Relaxed surfaces of CaNi5O10 (C2/m)

Miller indices refer to the conventional cell with roughly a = 4.9 Å, b = 14.1 Å, c = 5.6 Å, beta = 106.9°. A slab's termination, or an adsorbate's site, needn't be the most stable one. Unless it was free, the lattice is the bulk crystal's, which may come from another functional.

A (001) slab (4 Ca, 20 Ni and 40 O atoms, net moment 4 μB), relaxed in r2SCAN:
64
Lattice="7.4081 0 0 3.2102 9.2098 0 0 0 25.9852" pbc="T T F"
Ca 2.226 5.871 7.702
O 1.668 4.322 9.115
O 4.236 3.295 9.246
O 6.452 5.056 9.169
O 3.778 6.007 9.167
O 8.52 6.948 9.196
O 4.647 0.582 9.337
O 2.058 1.439 9.306
O 6.821 2.33 9.262
O 3.113 8.857 9.307
O 5.779 7.957 9.365
Ni 6.254 0.865 10.248
Ni 1.017 2.682 10.173
Ni 5.815 3.601 10.175
Ni 3.211 4.537 10.171
Ni 7.943 5.45 10.156
Ni 5.312 6.377 10.224
Ni 3.634 1.788 10.256
Ni 2.623 7.328 10.266
Ni 7.348 8.252 10.311
Ni 4.707 9.166 10.282
O 7.42 3.941 11.114
O 4.785 4.822 11.113
O 5.236 2.122 11.171
O 2.602 3.082 11.153
O 2.131 5.71 11.171
O 6.921 6.607 11.154
O 2.997 0.383 11.272
O 0.386 1.098 11.268
O 4.115 7.695 11.278
O 8.893 8.628 11.283
Ca 1.536 4.243 12.969
Ca 10.438 8.856 13.016
O 8.378 2.791 14.717
O 5.767 3.506 14.713
O 3.081 4.471 14.703
O 7.859 5.404 14.707
O 6.162 0.807 14.833
O 3.528 1.767 14.814
O 5.053 6.492 14.831
O 9.843 7.389 14.815
O 7.189 8.277 14.872
O 4.553 9.158 14.871
Ni 5.13 2.101 15.729
Ni 2.51 3.024 15.737
Ni 7.266 3.932 15.703
Ni 4.626 4.846 15.674
Ni 9.351 5.771 15.719
Ni 2.949 0.288 15.81
Ni 7.746 1.207 15.813
Ni 6.662 6.722 15.761
Ni 4.031 7.648 15.829
Ni 8.763 8.562 15.814
O 4.116 3.307 16.648
O 6.195 5.141 16.62
O 4.528 0.594 16.739
O 1.943 1.559 16.723
O 6.705 2.45 16.679
O 8.861 4.242 16.678
O 3.453 6.151 16.789
O 8.196 7.092 16.818
O 5.522 8.043 16.816
O 10.306 8.777 16.87
Ca 9.748 7.228 18.283

A (001) slab (4 Ca, 20 Ni and 40 O atoms), relaxed in r2SCAN with the first 22 atoms held:
64
Lattice="7.4081 0 0 3.2102 9.2098 0 0 0 24.2604" pbc="T T F"
Ca 1.48 4.247 11.268
Ca 3.085 8.852 11.268
O 6.1 0.727 13.025
O 0.944 2.707 12.993
O 3.081 4.361 13.025
O 7.705 5.332 13.025
O 2.549 7.312 12.993
O 4.687 8.966 13.025
O 3.555 1.667 13.063
O 5.66 3.515 13.063
O 5.16 6.272 13.063
O 7.265 8.12 13.063
Ni 3.027 0.131 14.009
Ni 0.369 1.058 14.009
Ni 5.119 1.984 14.009
Ni 2.516 2.892 14.009
Ni 7.235 3.829 14.009
Ni 4.632 4.736 14.009
Ni 1.974 5.663 14.009
Ni 6.724 6.589 14.009
Ni 4.121 7.496 14.009
Ni 8.84 8.434 14.009
O 1.565 4.489 7.535
O 3.17 9.094 7.535
O 4.667 0.688 7.604
O 2.051 1.575 7.602
O 6.781 2.508 7.602
O 4.181 3.439 7.604
O 6.272 5.292 7.604
O 3.656 6.179 7.602
O 8.386 7.113 7.602
O 5.786 8.044 7.604
Ni 1.508 0.071 8.517
Ni 6.273 0.992 8.517
Ni 3.631 1.897 8.543
Ni 0.987 2.829 8.475
Ni 5.744 3.742 8.543
Ni 3.113 4.676 8.517
Ni 7.878 5.597 8.517
Ni 5.236 6.502 8.543
Ni 2.592 7.434 8.475
Ni 7.349 8.347 8.543
O 3.096 0.372 9.481
O 5.216 2.215 9.482
O 2.565 3.149 9.465
O 7.358 4.06 9.466
O 4.701 4.977 9.481
O 6.821 6.82 9.482
O 4.17 7.754 9.465
O 8.963 8.665 9.466
O 0.407 1.167 9.554
O 2.013 5.772 9.554
O 4.57 0.392 14.988
O 2.076 1.368 15.043
O 4.082 3.197 14.971
O 6.175 4.997 14.988
O 3.681 5.973 15.043
O 5.687 7.802 14.971
O 6.74 2.382 15.097
O 1.426 4.061 15.088
O 8.345 6.987 15.097
O 3.031 8.666 15.088
Ca 0.929 2.489 16.433
Ca 2.534 7.094 16.433

A (011) slab (10 Ca, 50 Ni and 100 O atoms, net moment 2 μB), relaxed in r2SCAN:
160
Lattice="9.7532 0 0 2.9984 15.0265 0 0 0 27.4256" pbc="T T F"
O 11.415 11.69 7.379
O 6.347 11.715 7.465
O 1.525 2.074 7.926
O 6.424 2.108 7.897
O 3.854 3.486 8.272
O 8.743 3.484 8.285
Ni 5.682 0.465 8.433
Ni 0.791 0.435 8.514
O 7.83 13.991 8.491
O 10.906 11.959 8.58
O 2.937 13.959 8.62
O 1.401 4.853 8.707
O 6.28 4.866 8.703
Ca 2.16 9.806 8.667
Ca 6.99 9.814 8.698
O 6.071 11.986 8.737
Ni 3.111 1.861 8.824
Ni 7.994 1.87 8.83
Ni 5.495 3.241 9.144
O 3.843 6.191 9.149
O 8.717 6.195 9.145
Ni 10.371 3.23 9.167
O 7.274 0.237 9.444
O 2.433 0.216 9.484
Ni 3.046 4.567 9.598
Ni 7.924 4.573 9.599
O 6.378 7.732 9.617
O 11.267 7.731 9.595
Ni 6.489 13.636 9.62
Ni 11.258 13.596 9.602
O 4.732 1.589 9.656
O 9.605 1.585 9.701
Ni 5.49 5.889 10.044
Ni 10.367 5.89 10.037
O 7.056 3.038 10.15
O 3.782 8.949 10.08
O 8.645 8.951 10.056
O 2.187 3.029 10.162
O 4.61 4.15 10.482
O 9.484 4.161 10.492
Ni 3.065 7.242 10.503
Ni 7.942 7.246 10.502
O 6.313 10.152 10.743
O 11.222 10.171 10.697
O 2.256 5.641 10.916
O 7.135 5.645 10.918
Ni 10.385 8.532 11.049
Ni 5.499 8.515 11.092
O 8.716 11.475 11.087
O 3.889 11.46 11.185
Ca 1.521 1.281 11.405
Ca 6.318 1.312 11.366
O 4.66 6.89 11.427
O 9.547 6.907 11.408
O 11.105 13.067 11.398
O 6.347 13.024 11.515
Ni 3.078 9.834 11.593
Ni 7.954 9.839 11.575
O 2.373 8.15 12.007
O 7.274 8.156 12.018
Ni 10.376 11.202 11.983
Ni 5.516 11.171 12.083
O 8.736 14.173 12.072
O 3.904 14.196 12.246
Ni 7.946 12.503 12.435
O 4.614 9.377 12.51
O 9.515 9.408 12.455
Ni 3.058 12.478 12.504
O 7.986 0.52 12.772
O 3.221 0.486 12.863
O 2.228 10.884 12.898
O 7.185 10.89 12.914
Ni 10.312 13.813 12.959
Ni 5.499 13.777 13.07
O 9.556 12.17 13.305
O 4.823 12.14 13.447
O 5.617 1.663 13.546
O 0.857 1.632 13.568
Ni 0 0 13.713
Ni 4.877 0 13.713
Ca 3.909 7.494 13.717
Ca 8.843 7.532 13.709
O 7.135 13.363 13.88
O 11.895 13.395 13.858
O 7.928 2.886 13.979
O 3.196 2.856 14.121
Ni 7.252 1.249 14.355
Ni 2.44 1.213 14.467
O 5.567 4.136 14.512
O 10.524 4.142 14.527
O 9.53 14.541 14.563
O 4.766 14.506 14.654
Ni 9.694 2.548 14.922
O 8.138 5.65 14.916
Ni 4.806 2.524 14.99
O 3.237 5.618 14.971
O 8.847 0.831 15.18
Ni 7.236 3.855 15.343
O 4.016 0.854 15.354
Ni 2.375 3.825 15.443
O 5.477 6.87 15.408
O 10.379 6.877 15.419
Ni 9.674 5.192 15.832
O 6.405 2.003 15.91
Ni 4.797 5.188 15.851
O 1.646 1.959 16.028
O 3.205 8.119 16.018
O 8.092 8.136 15.999
Ca 11.23 13.745 16.021
Ca 6.433 13.714 16.059
O 8.862 3.567 16.24
O 4.035 3.552 16.338
Ni 7.252 6.512 16.334
Ni 2.366 6.494 16.377
O 5.617 9.382 16.508
O 10.495 9.385 16.51
O 1.53 4.855 16.729
O 6.439 4.875 16.682
Ni 4.809 7.78 16.924
Ni 9.686 7.785 16.922
O 3.267 10.866 16.934
O 8.141 10.876 16.943
O 8.969 6.078 17.345
O 5.695 11.988 17.276
O 10.564 11.998 17.263
O 4.107 6.075 17.37
Ni 2.384 9.136 17.388
Ni 7.262 9.137 17.382
O 3.146 13.442 17.725
Ni 1.493 1.43 17.824
Ni 6.262 1.39 17.806
O 1.484 7.295 17.831
O 6.374 7.294 17.808
Ni 4.827 10.453 17.827
Ni 9.705 10.46 17.827
O 8.02 13.437 17.77
O 10.319 14.81 17.941
O 5.477 14.789 17.981
O 4.035 8.832 18.28
O 8.908 8.836 18.277
Ni 2.381 11.796 18.258
Ni 7.257 11.785 18.282
Ni 4.758 13.157 18.596
Ni 9.64 13.165 18.601
O 6.681 3.041 18.688
Ca 5.762 5.213 18.727
O 6.472 10.16 18.723
O 11.351 10.173 18.718
O 9.815 1.067 18.805
O 1.846 3.068 18.846
Ca 10.592 5.22 18.758
O 4.922 1.035 18.934
Ni 11.96 14.592 18.911
Ni 7.07 14.561 18.993
O 4.008 11.543 19.141
O 8.898 11.541 19.154
O 6.328 12.918 19.529
O 11.226 12.952 19.499
O 1.337 3.336 20.047
O 6.405 3.312 19.961

A (10-1) slab (10 Ca, 50 Ni and 100 O atoms), relaxed in r2SCAN:
160
Lattice="12.4979 0 0 -6.2489 13.9906 0 0 0 24.149" pbc="T T F"
O 2.321 2.792 7.406
O 8.57 2.792 7.406
O -3.929 11.214 7.387
O 2.32 11.214 7.387
O 2.378 0.008 7.547
O 8.627 0.008 7.547
O 2.433 5.631 7.47
O 8.682 5.631 7.47
O 2.434 8.356 7.466
O 8.683 8.356 7.466
Ni 1.251 1.418 7.842
Ni 7.5 1.418 7.842
Ni 1.279 6.999 7.826
Ni 7.528 6.999 7.826
Ni 1.312 9.807 7.847
Ni 7.561 9.807 7.847
Ni -5.002 12.574 7.836
Ni 1.247 12.574 7.836
Ni 1.313 4.193 7.852
Ni 7.562 4.193 7.852
Ca -2.032 7.003 7.858
Ca 4.217 7.003 7.858
O 0.018 5.605 8.092
O 6.267 5.605 8.092
O 0.016 8.382 8.093
O 6.265 8.382 8.093
O 0.038 0.004 8.208
O 6.287 0.004 8.208
O 0.073 2.831 8.168
O 6.322 2.831 8.168
O 0.071 11.165 8.166
O 6.32 11.165 8.166
Ca -2.947 13.981 9.616
Ca 3.302 13.981 9.616
O 1.267 6.993 9.847
O 7.516 6.993 9.847
O 1.357 1.391 9.884
O 7.606 1.391 9.884
O 1.276 4.221 9.868
O 7.525 4.221 9.868
Ni 0.042 8.401 9.95
Ni 6.291 8.401 9.95
O 1.276 9.766 9.86
O 7.524 9.766 9.86
O -4.893 12.605 9.884
O 1.356 12.605 9.884
Ni 0.149 0.002 10.04
Ni 6.398 0.002 10.04
Ni 0.114 2.815 10.01
Ni 6.362 2.815 10.01
Ni 0.041 5.587 9.952
Ni 6.29 5.587 9.952
O -1.21 6.993 10.031
O 5.039 6.993 10.031
Ni 0.117 11.175 10.007
Ni 6.366 11.175 10.007
O 5.131 1.38 10.219
O 11.38 1.38 10.219
O -1.143 4.171 10.199
O 5.106 4.171 10.199
O -1.141 9.819 10.197
O 5.108 9.819 10.197
O -1.115 12.611 10.219
O 5.134 12.611 10.219
O 0.06 5.608 11.843
O 6.309 5.608 11.843
O 0.061 8.381 11.843
O 6.31 8.381 11.843
O 0.039 2.809 11.918
O 6.288 2.809 11.918
O 0.043 11.181 11.916
O 6.292 11.181 11.916
O 0.067 0.001 11.986
O 6.315 0.001 11.986
Ni 5.077 1.41 12.075
Ni 11.326 1.41 12.075
Ni -1.172 4.186 12.076
Ni 5.077 4.186 12.076
Ni -1.17 6.995 12.075
Ca 1.955 6.995 12.075
Ni 5.079 6.995 12.075
Ca 8.203 6.995 12.075
Ni -1.168 9.805 12.073
Ni 5.081 9.805 12.073
Ni -1.168 12.581 12.074
Ni 5.081 12.581 12.074
O 3.842 -0.001 12.163
O 10.091 -0.001 12.163
O 3.866 2.81 12.233
O 10.115 2.81 12.233
O -2.379 11.182 12.232
O 3.87 11.182 12.232
O -2.401 5.609 12.306
O 3.848 5.609 12.306
O -2.4 8.382 12.306
O 3.849 8.382 12.306
O 5.024 1.38 13.93
O 11.272 1.38 13.93
O -1.222 12.61 13.93
O 5.027 12.61 13.93
O -1.199 4.172 13.952
O 5.05 4.172 13.952
O -1.197 9.82 13.95
O 5.052 9.82 13.95
Ni 3.792 2.815 14.142
Ni 10.041 2.815 14.142
O -1.13 6.998 14.118
O 5.119 6.998 14.118
Ni -2.454 11.175 14.139
Ni 3.795 11.175 14.139
Ni -2.489 13.989 14.109
Ni 3.76 13.989 14.109
Ni -2.382 5.589 14.199
Ni 3.867 5.589 14.199
Ni -2.381 8.404 14.197
Ni 3.868 8.404 14.197
O 2.553 1.386 14.265
O 8.801 1.386 14.265
O 2.633 4.225 14.289
O 8.882 4.225 14.289
O 2.642 6.998 14.302
O 8.891 6.998 14.302
O -3.616 9.77 14.281
O 2.633 9.77 14.281
O -3.697 12.599 14.265
O 2.552 12.599 14.265
Ca 0.607 0.01 14.533
Ca 6.856 0.01 14.533
O -2.378 13.986 15.941
O 3.871 13.986 15.941
O 3.838 2.825 15.983
O 10.086 2.825 15.983
O -2.413 11.16 15.981
O 3.836 11.16 15.981
O -2.356 5.608 16.056
O 3.893 5.608 16.056
O -2.358 8.386 16.057
O 3.891 8.386 16.057
Ni 2.662 1.417 16.313
Ni 8.911 1.417 16.313
Ni 2.597 4.183 16.302
Ni 8.846 4.183 16.302
Ca -0.308 6.988 16.291
Ni 2.63 6.992 16.323
Ca 5.941 6.988 16.291
Ni 8.879 6.992 16.323
Ni -3.653 9.797 16.297
Ni 2.596 9.797 16.297
Ni -3.591 12.572 16.307
Ni 2.658 12.572 16.307
O -4.718 13.983 16.602
O 1.531 13.983 16.602
O 1.475 5.634 16.683
O 7.723 5.634 16.683
O 1.476 8.359 16.679
O 7.725 8.359 16.679
O -4.661 11.199 16.743
O 1.588 11.199 16.743
O 1.589 2.777 16.762
O 7.838 2.777 16.762
